Relaxed surfaces of WSi (P4/nmm)

Miller indices refer to the conventional cell with roughly a = 3.2 Å, c = 5.7 Å. A slab's termination, or an adsorbate's site, needn't be the most stable one. Unless it was free, the lattice is the bulk crystal's, which may come from another functional.

A (110) slab with CO added as an adsorbate (COSi16W16), relaxed in RPBE with the first 16 atoms held:
34
Lattice="4.5208 5.6466 0 -4.5208 5.6466 0 0 0 21.5213" pbc="T T F"
Si 0 3.593 5.998
Si -2.26 7.7 5.998
Si 2.26 7.7 5.998
Si 0 9.239 5.998
W 0 0.758 6.239
W -2.26 4.889 6.239
W 2.26 4.889 6.239
W 0 6.404 6.239
Si 0 2.168 8.337
Si -2.26 3.479 8.337
Si 2.26 3.479 8.337
Si 0 7.814 8.337
W 0 4.795 8.42
W -2.26 6.498 8.42
W 2.26 6.498 8.42
W 0 10.442 8.42
W 0 0.85 10.595
W -2.249 4.788 10.62
W 2.25 4.789 10.62
W 0 6.508 10.586
Si 0 3.471 10.683
Si -2.267 7.801 10.682
Si 2.267 7.801 10.683
Si 0 9.122 10.673
W -2.236 6.396 12.784
W 2.237 6.394 12.784
W 0.001 10.541 12.774
W 0 4.795 12.902
Si 0.001 7.722 12.939
Si 0 1.983 13.047
Si -2.303 3.545 12.997
Si 2.304 3.546 12.996
C -0.008 4.863 14.942
O -0.011 4.888 16.106
